Relaxed point defects in ScNb11N20 (Pm)

Each is one defect in a periodic cell, named by the atoms that it adds and removes. Nearby atoms may have rearranged, and its site needn't be the most stable one. Unless it was free, the lattice is the bulk crystal's, which may come from another functional.

One interstitial H atom (HN20Nb11Sc), relaxed in r2SCAN with the lattice free:
33
Lattice="-1.9346 0.0106 5.1527 9.7037 -0.0229 -5.1435 9.6866 10.36 -5.1284" pbc="T T T"
Nb 15.519 10.33 -8.188
N 17.407 10.304 -7.442
Nb 13.621 5.095 -7.207
N 15.52 8.455 -7.133
Nb 13.606 8.37 -6.466
N 13.731 6.5 -5.607
N 9.706 1.397 -4.699
N 9.916 8.878 -4.68
N 13.601 8.976 -4.634
Nb 9.743 3.153 -3.825
Nb 13.64 7.105 -3.747
Nb 9.77 7.194 -3.689
N 7.795 3.352 -3.192
N 11.677 6.921 -3.192
N 7.79 6.975 -3.096
Sc 9.743 10.352 -3.091
N 5.844 5.141 -2.766
N 9.739 5.146 -2.628
N 11.734 10.339 -2.268
Nb 7.818 5.094 -2.088
N 5.853 1.834 -2.008
N 9.741 1.837 -1.94
N 9.728 8.416 -1.942
Nb 3.888 1.892 -1.373
Nb 7.809 1.924 -1.382
Nb 7.789 8.469 -1.383
N 3.952 3.806 -0.485
N 7.826 3.848 -0.489
H 6.34 6.326 -0.389
N 7.357 6.483 -0.443
N 3.883 1.332 0.493
Nb 3.907 3.192 1.347
N 1.968 3.354 1.97
